Relaxed structures from a DFT study of an adlayer of N(CH3)3 on Al-terminated D023-ZrAl3(110)

They can include metastable forms and reference structures, such as a clean host or a free molecule. Learned potentials proposed many of the starting structures, and made any amorphous part.

A slab (Al66C15H45N5Zr18), relaxed in rev-vdW-DF2 with the first 48 atoms held:
149
Lattice="12.1265 0 0 -0.2084 12.1247 0 0 0 25" pbc="T T F"
Al 6.063 0 6
Al 0.993 1.01 6
Al 8.05 2.021 6
Al 2.979 3.031 6
Al 10.036 4.042 6
Al 4.966 5.052 6
Al -0.104 6.062 6
Al 6.952 7.073 6
Al 1.882 8.083 6
Al 8.938 9.094 6
Al 3.869 10.104 6
Al 10.925 11.114 6
Al 3.529 0.505 7.417
Zr 10.662 1.439 7.417
Zr 5.437 2.602 7.417
Al 0.444 3.537 7.417
Al 7.502 4.546 7.417
Zr 2.508 5.481 7.417
Zr 9.41 6.644 7.417
Al 4.416 7.579 7.417
Al 11.474 8.588 7.417
Zr 6.481 9.523 7.417
Zr 1.256 10.685 7.417
Al 8.389 11.62 7.417
Al 6.063 0 8.834
Al 0.993 1.01 8.834
Al 8.05 2.021 8.834
Al 2.979 3.031 8.834
Al 10.036 4.042 8.834
Al 4.966 5.052 8.834
Al -0.104 6.062 8.834
Al 6.952 7.073 8.834
Al 1.882 8.083 8.834
Al 8.938 9.094 8.834
Al 3.869 10.104 8.834
Al 10.925 11.114 8.834
Zr 3.451 0.581 10.25
Al 10.584 1.516 10.25
Al 5.515 2.525 10.25
Zr 0.522 3.46 10.25
Zr 7.423 4.623 10.25
Al 2.43 5.558 10.25
Al 9.488 6.567 10.25
Zr 4.495 7.502 10.25
Zr 11.396 8.665 10.25
Al 6.403 9.599 10.25
Al 1.334 10.608 10.25
Zr 8.467 11.543 10.25
Al 10.04 4.041 11.547
Al 5.85 12.121 11.549
Al 8.047 2.021 11.619
Al -0.102 6.062 11.571
Al 1.885 8.08 11.554
Al 3.872 10.108 11.63
Al 1.012 1.028 11.714
Al 2.978 3.021 11.709
Al 4.99 5.067 11.739
Al 6.941 7.079 11.709
Al 8.948 9.116 11.727
Al 10.918 11.113 11.7
Zr 10.654 1.459 13.026
Zr 2.508 5.478 13.039
Zr 9.412 6.641 13.037
Zr 1.264 10.671 13.023
Zr 5.447 2.596 13.067
Zr 6.476 9.535 13.091
Al 3.472 0.542 13.346
Al 0.514 3.473 13.359
Al 11.383 8.66 13.383
Al 7.425 4.595 13.462
Al 4.466 7.521 13.486
Al 8.48 11.544 13.49
Al 6.079 0.011 14.142
Al 10.062 4.064 14.149
Al -0.094 6.064 14.195
Al 1.853 8.081 14.159
Al 8.078 2.029 14.378
Al 3.822 10.14 14.41
Al 1 1.023 14.522
Al 2.954 2.985 14.494
Al 6.948 7.064 14.479
Al 10.966 11.13 14.482
Al 4.921 5.023 14.71
Al 8.97 9.038 14.695
H 2.973 0.235 16.54
H 4.747 0.195 16.591
N 8.265 2.087 16.624
H 10.373 2.214 16.606
H 7.175 3.882 16.602
H 2.406 5.338 16.607
H 3.289 6.874 16.586
H 10.836 7.261 16.617
H 11.466 8.929 16.613
H 9.727 0.572 16.672
H 8.938 4.089 16.699
H 1.506 10.35 16.695
N 3.611 10.427 16.682
H 0.128 3.986 16.829
H 7.32 0.22 16.872
H 6.232 1.63 16.885
N 9.386 8.756 16.942
H 5.692 10.179 16.888
N 4.468 5.191 17.038
H 8.509 6.842 16.98
H 2.306 8.782 16.973
C 3.63 11.865 17.006
C 9.585 1.592 17.052
C 8.093 3.483 17.059
C 3.187 5.916 17.115
C 10.761 8.243 17.106
H 4.737 8.694 17.059
C 7.208 1.257 17.222
H 3.557 3.29 17.178
H 5.665 6.908 17.159
C 2.352 9.857 17.197
H 10.007 10.742 17.231
C 4.765 9.762 17.308
H 7.42 8.188 17.428
C 8.441 7.794 17.528
H 8.256 10.462 17.454
H 1.026 1.936 17.586
C 9.258 10.047 17.635
H 5.275 3.348 17.676
C 4.32 3.885 17.703
C 5.498 5.982 17.725
H 6.444 5.43 17.762
C 0.026 4.344 17.866
H 0.18 5.435 17.867
H 3.602 12.014 18.104
H 9.665 1.608 18.157
H 8.041 3.544 18.165
H 11.107 4.149 18.206
H 2.902 6.085 18.173
H 11.01 8.149 18.182
H 7.265 1.286 18.329
H 2.284 10.007 18.293
H 4.747 9.891 18.408
C 0.942 2.256 18.638
H 8.668 7.628 18.6
N 1.016 3.705 18.715
H 9.419 9.927 18.724
H 3.995 4.018 18.753
H 5.182 6.228 18.759
H -0.014 1.852 19.05
H 1.772 1.808 19.207
C 0.928 4.176 20.083
H 1.049 5.269 20.111
H -0.052 3.927 20.56
H 1.725 3.721 20.692

A slab (Al66C15H45N5Zr18), relaxed in rev-vdW-DF2 with the first 48 atoms held:
149
Lattice="12.1265 0 0 -0.2084 12.1247 0 0 0 25" pbc="T T F"
Al 6.063 0 6
Al 0.993 1.01 6
Al 8.05 2.021 6
Al 2.979 3.031 6
Al 10.036 4.042 6
Al 4.966 5.052 6
Al -0.104 6.062 6
Al 6.952 7.073 6
Al 1.882 8.083 6
Al 8.938 9.094 6
Al 3.869 10.104 6
Al 10.925 11.114 6
Al 3.529 0.505 7.417
Zr 10.662 1.439 7.417
Zr 5.437 2.602 7.417
Al 0.444 3.537 7.417
Al 7.502 4.546 7.417
Zr 2.508 5.481 7.417
Zr 9.41 6.644 7.417
Al 4.416 7.579 7.417
Al 11.474 8.588 7.417
Zr 6.481 9.523 7.417
Zr 1.256 10.685 7.417
Al 8.389 11.62 7.417
Al 6.063 0 8.834
Al 0.993 1.01 8.834
Al 8.05 2.021 8.834
Al 2.979 3.031 8.834
Al 10.036 4.042 8.834
Al 4.966 5.052 8.834
Al -0.104 6.062 8.834
Al 6.952 7.073 8.834
Al 1.882 8.083 8.834
Al 8.938 9.094 8.834
Al 3.869 10.104 8.834
Al 10.925 11.114 8.834
Zr 3.451 0.581 10.25
Al 10.584 1.516 10.25
Al 5.515 2.525 10.25
Zr 0.522 3.46 10.25
Zr 7.423 4.623 10.25
Al 2.43 5.558 10.25
Al 9.488 6.567 10.25
Zr 4.495 7.502 10.25
Zr 11.396 8.665 10.25
Al 6.403 9.599 10.25
Al 1.334 10.608 10.25
Zr 8.467 11.543 10.25
Al 10.042 4.04 11.548
Al 5.85 12.121 11.549
Al 8.046 2.021 11.62
Al -0.101 6.061 11.58
Al 1.885 8.08 11.555
Al 3.871 10.108 11.631
Al 1.012 1.03 11.712
Al 2.979 3.022 11.711
Al 4.99 5.067 11.74
Al 6.941 7.078 11.71
Al 8.948 9.115 11.727
Al 10.918 11.114 11.692
Zr 10.654 1.458 13.023
Zr 2.51 5.48 13.042
Zr 9.415 6.636 13.029
Zr 1.262 10.673 13.02
Zr 5.449 2.596 13.072
Zr 6.475 9.534 13.091
Al 3.469 0.546 13.345
Al 0.513 3.477 13.357
Al 11.388 8.657 13.377
Al 7.425 4.596 13.479
Al 4.465 7.523 13.479
Al 8.475 11.543 13.485
Al 6.073 0.007 14.143
Al 10.06 4.055 14.15
Al -0.095 6.065 14.211
Al 1.855 8.082 14.162
Al 8.081 2.011 14.383
Al 3.814 10.145 14.41
Al 0.997 1.024 14.517
Al 2.954 2.992 14.5
Al 6.945 7.072 14.477
Al 10.956 11.131 14.464
Al 4.929 5.032 14.712
Al 8.994 9.029 14.688
H 2.895 0.242 16.53
H 4.668 0.237 16.578
N 8.28 1.991 16.642
H 10.393 1.986 16.592
H 7.28 3.84 16.649
H 2.464 5.421 16.645
H 10 6.623 16.62
H 3.377 6.94 16.592
H 11.519 8.506 16.621
H 9.647 0.385 16.708
H 9.052 3.955 16.744
H 1.465 10.337 16.668
N 3.567 10.451 16.684
H 0.121 3.915 16.775
H 7.255 0.167 16.875
H 6.226 1.62 16.892
N 9.433 8.635 16.918
H 5.644 10.261 16.916
N 4.533 5.238 17.034
H 8.275 6.868 16.953
H 2.287 8.788 16.978
C 3.562 11.891 16.998
C 9.574 1.424 17.063
C 8.178 3.388 17.097
C 3.267 5.989 17.131
H 4.736 8.745 17.075
H 10.928 10.124 17.09
C 7.185 1.205 17.23
H 3.572 3.364 17.202
H 5.777 6.934 17.152
C 9.287 7.2 17.227
C 2.312 9.866 17.189
C 10.807 9.045 17.265
C 4.727 9.814 17.324
H 7.447 9.082 17.442
H 8.562 10.477 17.462
H 1.054 1.908 17.6
H 5.307 3.371 17.641
C 4.369 3.934 17.701
H 6.523 5.425 17.727
C 5.592 6.004 17.709
C 8.461 9.411 17.707
C 0.034 4.313 17.799
H 0.171 5.406 17.753
H 3.531 12.047 18.095
H 9.67 1.459 18.166
H 8.131 3.438 18.203
H 11.126 4.115 18.17
H 3.009 6.173 18.194
H 7.239 1.225 18.338
H 9.464 7.02 18.306
H 11.018 8.819 18.329
H 2.226 10.028 18.282
H 4.694 9.943 18.425
C 0.984 2.271 18.639
N 1.05 3.721 18.654
H 4.084 4.075 18.762
H 5.298 6.244 18.75
H 8.626 9.265 18.793
H 0.037 1.879 19.082
H 1.826 1.852 19.214
C 0.983 4.248 20.002
H 1.093 5.343 19.982
H 0.016 4.01 20.508
H 1.797 3.827 20.613

A slab (Al66C15H45N5Zr18), relaxed in rev-vdW-DF2 with the first 48 atoms held:
149
Lattice="12.1265 0 0 -0.2084 12.1247 0 0 0 25" pbc="T T F"
Al 6.063 0 6
Al 0.993 1.01 6
Al 8.05 2.021 6
Al 2.979 3.031 6
Al 10.036 4.042 6
Al 4.966 5.052 6
Al -0.104 6.062 6
Al 6.952 7.073 6
Al 1.882 8.083 6
Al 8.938 9.094 6
Al 3.869 10.104 6
Al 10.925 11.114 6
Al 3.529 0.505 7.417
Zr 10.662 1.439 7.417
Zr 5.437 2.602 7.417
Al 0.444 3.537 7.417
Al 7.502 4.546 7.417
Zr 2.508 5.481 7.417
Zr 9.41 6.644 7.417
Al 4.416 7.579 7.417
Al 11.474 8.588 7.417
Zr 6.481 9.523 7.417
Zr 1.256 10.685 7.417
Al 8.389 11.62 7.417
Al 6.063 0 8.834
Al 0.993 1.01 8.834
Al 8.05 2.021 8.834
Al 2.979 3.031 8.834
Al 10.036 4.042 8.834
Al 4.966 5.052 8.834
Al -0.104 6.062 8.834
Al 6.952 7.073 8.834
Al 1.882 8.083 8.834
Al 8.938 9.094 8.834
Al 3.869 10.104 8.834
Al 10.925 11.114 8.834
Zr 3.451 0.581 10.25
Al 10.584 1.516 10.25
Al 5.515 2.525 10.25
Zr 0.522 3.46 10.25
Zr 7.423 4.623 10.25
Al 2.43 5.558 10.25
Al 9.488 6.567 10.25
Zr 4.495 7.502 10.25
Zr 11.396 8.665 10.25
Al 6.403 9.599 10.25
Al 1.334 10.608 10.25
Zr 8.467 11.543 10.25
Al 8.048 2.027 11.548
Al 3.865 10.099 11.549
Al 10.035 4.045 11.58
Al 12.019 6.066 11.555
Al 1.886 8.086 11.631
Al 5.855 12.121 11.62
Al 1.014 1.021 11.727
Al 2.979 3.024 11.692
Al 4.985 5.071 11.712
Al 6.942 7.072 11.711
Al 8.953 9.118 11.74
Al 10.93 11.103 11.71
Zr 10.655 1.445 13.03
Zr 5.456 2.594 13.023
Zr 2.496 5.487 13.02
Zr 9.408 6.645 13.042
Zr 6.475 9.534 13.072
Zr 1.268 10.68 13.091
Al 4.46 7.519 13.345
Al 0.514 3.452 13.378
Al 7.44 4.615 13.357
Al 3.45 0.589 13.485
Al 11.418 8.635 13.479
Al 8.441 11.544 13.479
Al 3.876 10.114 14.143
Al 8.063 2.045 14.15
Al 10.039 4.052 14.212
Al -0.104 6.036 14.162
Al 6.052 0.031 14.383
Al 1.925 8.03 14.411
Al 2.995 3.063 14.463
Al 4.979 5.056 14.517
Al 6.913 7.047 14.501
Al 10.924 11.107 14.477
Al 0.928 1.065 14.688
Al 8.92 9.057 14.712
H 4.167 6.94 16.53
N 6.029 0.228 16.642
H 10.635 2.041 16.621
H 5.978 2.34 16.593
H 0.376 3.58 16.627
H 9.351 6.601 16.642
H 10.855 7.539 16.592
H 4.132 8.713 16.577
H 7.689 11.392 16.649
H 7.976 1.041 16.744
H 4.394 1.56 16.708
H 2.158 5.685 16.669
N 2.237 7.788 16.685
H 7.858 4.23 16.771
H 10.898 0.319 16.948
N 0.527 1.495 16.919
H 2.011 9.862 16.916
H 5.492 10.291 16.889
H 4.018 11.29 16.875
H 0.595 6.481 16.981
C 3.676 7.807 16.997
N 9.133 8.666 17.034
C 7.428 0.155 17.097
C 5.434 1.509 17.063
H 2 3.006 17.096
C 9.906 7.413 17.13
H 0.511 8.928 17.078
C 11.22 1.332 17.226
C 1.673 6.524 17.19
H 7.274 7.675 17.202
H 10.808 9.938 17.151
C 5.058 11.24 17.229
C 0.922 2.873 17.27
C 1.58 8.937 17.325
H 0.785 11.638 17.438
H 2.377 0.641 17.463
H 5.84 5.124 17.614
H 7.256 9.409 17.646
C 1.312 0.529 17.707
H 9.356 4.311 17.735
C 7.833 8.48 17.702
C 9.882 9.738 17.709
H 9.288 10.658 17.729
C 8.267 4.152 17.792
H 3.834 7.779 18.095
H 7.478 0.109 18.204
H 5.467 1.606 18.166
H 8.093 3.114 18.166
H 10.093 7.156 18.192
H 11.036 1.505 18.306
H 0.692 3.078 18.334
H 1.837 6.441 18.284
H 5.077 11.293 18.337
H 1.711 8.907 18.426
C 6.214 5.062 18.649
N 7.663 5.157 18.65
H 10.128 9.446 18.75
H 1.164 0.69 18.793
H 7.98 8.194 18.762
H 5.846 4.107 19.098
H 5.784 5.896 19.227
C 8.204 5.104 19.993
H 9.297 5.236 19.962
H 7.991 4.134 20.503
H 7.773 5.911 20.607

A slab (Al66Zr18), relaxed in rev-vdW-DF2 with the first 48 atoms held:
84
Lattice="12.1265 0 0 -0.2084 12.1247 0 0 0 25" pbc="T T F"
Al 6.063 0 6
Al 0.993 1.01 6
Al 8.05 2.021 6
Al 2.979 3.031 6
Al 10.036 4.042 6
Al 4.966 5.052 6
Al -0.104 6.062 6
Al 6.952 7.073 6
Al 1.882 8.083 6
Al 8.938 9.094 6
Al 3.869 10.104 6
Al 10.925 11.114 6
Al 3.529 0.505 7.417
Zr 10.662 1.439 7.417
Zr 5.437 2.602 7.417
Al 0.444 3.537 7.417
Al 7.502 4.546 7.417
Zr 2.508 5.481 7.417
Zr 9.41 6.644 7.417
Al 4.416 7.579 7.417
Al 11.474 8.588 7.417
Zr 6.481 9.523 7.417
Zr 1.256 10.685 7.417
Al 8.389 11.62 7.417
Al 6.063 0 8.834
Al 0.993 1.01 8.834
Al 8.05 2.021 8.834
Al 2.979 3.031 8.834
Al 10.036 4.042 8.834
Al 4.966 5.052 8.834
Al -0.104 6.062 8.834
Al 6.952 7.073 8.834
Al 1.882 8.083 8.834
Al 8.938 9.094 8.834
Al 3.869 10.104 8.834
Al 10.925 11.114 8.834
Zr 3.451 0.581 10.25
Al 10.584 1.516 10.25
Al 5.515 2.525 10.25
Zr 0.522 3.46 10.25
Zr 7.423 4.623 10.25
Al 2.43 5.558 10.25
Al 9.488 6.567 10.25
Zr 4.495 7.502 10.25
Zr 11.396 8.665 10.25
Al 6.403 9.599 10.25
Al 1.334 10.608 10.25
Zr 8.467 11.543 10.25
Al 6.065 0.003 11.587
Al 8.053 2.024 11.587
Al 10.038 4.045 11.587
Al -0.101 6.064 11.587
Al 1.886 8.086 11.586
Al 3.871 10.106 11.586
Al 1.007 1.024 11.721
Al 2.967 3.019 11.72
Al 4.979 5.065 11.722
Al 6.94 7.06 11.72
Al 8.952 9.108 11.721
Al 10.912 11.101 11.721
Zr 10.653 1.447 13.05
Zr 5.444 2.594 13.049
Zr 2.5 5.488 13.049
Zr 9.417 6.637 13.048
Zr 6.474 9.53 13.049
Zr 1.264 10.677 13.05
Al 3.465 0.566 13.419
Al 0.507 3.474 13.419
Al 7.438 4.607 13.416
Al 4.479 7.517 13.415
Al 11.41 8.651 13.419
Al 8.453 11.557 13.42
Al 6.063 -0.001 14.238
Al 8.048 2.019 14.237
Al 10.035 4.041 14.236
Al -0.105 6.062 14.238
Al 1.881 8.082 14.237
Al 3.868 10.103 14.236
Al 1.001 1.018 14.541
Al 2.97 3.021 14.542
Al 4.978 5.064 14.542
Al 6.943 7.063 14.542
Al 8.945 9.1 14.541
Al 10.917 11.106 14.543
